Relaxed crystal structures

CsAgHgTe2 (Cmme), relaxed in r2SCAN+rVV10:
{"group": "Cmme", "cell": {"a": 6.776, "b": 15.223, "c": 6.981}, "sites": [["Cs", "4g", 0, 0.25, 0.2405], ["Ag", "4c", 0, 0, 0], ["Hg", "4b", 0.25, 0, 0.5], ["Te", "8m", 0, 0.1158, 0.7221]]}

LiZnAuO2 (R3m), relaxed in r2SCAN+rVV10:
{"group": "R3m", "cell": {"a": 3.294, "c": 19.65}, "sites": [["Au", "3a", 0, 0, 0], ["O", "3a", 0, 0, 0.1058], ["O", "3a", 0, 0, 0.8965], ["Li", "3a", 0, 0, 0.2336], ["Zn", "3a", 0, 0, 0.7975]]}

NaCdAuO2 (I4mm), relaxed in r2SCAN+rVV10:
{"group": "I4mm", "cell": {"a": 3.306, "c": 12.848}, "sites": [["Au", "2a", 0, 0, 0], ["O", "2a", 0, 0, 0.1614], ["O", "2a", 0, 0, 0.8445], ["Na", "2a", 0, 0, 0.3467], ["Cd", "2a", 0, 0, 0.6743]]}

NaCdAuO2 (C2/m), relaxed in r2SCAN+rVV10:
{"group": "C2/m", "cell": {"a": 13.463, "b": 3.304, "c": 6.588, "beta": 104.32}, "sites": [["Au", "4i", -0.0022, 0, 0.249], ["O", "4i", 0.154, 0, 0.3194], ["O", "4i", 0.1594, 0, 0.8416], ["Cd", "4i", 0.3394, 0, 0.9143], ["Na", "4i", 0.3348, 0, 0.419]]}

LiAgCdO2 (C2/m), relaxed in r2SCAN+rVV10:
{"group": "C2/m", "cell": {"a": 13.459, "b": 3.133, "c": 6.21, "beta": 103.75}, "sites": [["Ag", "4i", 0.0011, 0, 0.2691], ["O", "4i", 0.1608, 0, 0.3489], ["O", "4i", 0.1582, 0, 0.8209], ["Cd", "4i", 0.3368, 0, 0.9113], ["Li", "4i", 0.3175, 0, 0.4195]]}

NaAgHgO2 (I4mm), relaxed in r2SCAN+rVV10:
{"group": "I4mm", "cell": {"a": 3.381, "c": 13.33}, "sites": [["Hg", "2a", 0, 0, 0], ["O", "2a", 0, 0, 0.1515], ["O", "2a", 0, 0, 0.8516], ["Na", "2a", 0, 0, 0.3234], ["Ag", "2a", 0, 0, 0.6673]]}

NaAgHgO2 (Cmcm), relaxed in r2SCAN+rVV10:
{"group": "Cmcm", "cell": {"a": 4.562, "b": 13.942, "c": 4.756}, "sites": [["Ag", "4c", 0, 0.0723, 0.25], ["O", "4c", 0, 0.8739, 0.25], ["Hg", "4c", 0, 0.7314, 0.25], ["O", "4c", 0, 0.5868, 0.25], ["Na", "4c", 0, 0.4232, 0.25]]}

NaAgHgO2 (Cc), relaxed in r2SCAN+rVV10:
{"group": "Cc", "cell": {"a": 13.635, "b": 3.435, "c": 6.899, "beta": 104.77}, "sites": [["Hg", "4a", 0, 0.0379, 0], ["O", "4a", 0.1523, 0.1329, 0.0757], ["Na", "4a", 0.3222, -0.0035, 0.1609], ["O", "4a", 0.8513, -0.0231, 0.9263], ["Ag", "4a", 0.6607, 0.0005, 0.8301]]}

LiAgHgO2 (Cc), relaxed in r2SCAN:
{"group": "Cc", "cell": {"a": 12.069, "b": 4.031, "c": 6.716, "beta": 107.24}, "sites": [["Hg", "4a", 0, -0.0811, 0], ["O", "4a", 0.1506, 0.1775, 0.0863], ["Li", "4a", 0.306, 0.0194, 0.1499], ["O", "4a", 0.855, -0.339, 0.9196], ["Ag", "4a", 0.6643, -0.0125, 0.8359]]}

NaHgAuO2 (Cc), relaxed in r2SCAN:
{"group": "Cc", "cell": {"a": 13.86, "b": 3.616, "c": 6.969, "beta": 104.82}, "sites": [["Hg", "4a", 0, 0.0335, 0], ["O", "4a", 0.1493, 0.2132, 0.0765], ["Na", "4a", 0.3182, 0.0029, 0.1592], ["O", "4a", 0.8569, -0.0771, 0.9269], ["Au", "4a", 0.6483, 0.0002, 0.8259]]}

NaAgHgO2 (I4mm), relaxed in r2SCAN:
{"group": "I4mm", "cell": {"a": 3.412, "c": 13.388}, "sites": [["Hg", "2a", 0, 0, 0], ["O", "2a", 0, 0, 0.1507], ["O", "2a", 0, 0, 0.8523], ["Na", "2a", 0, 0, 0.3229], ["Ag", "2a", 0, 0, 0.6673]]}
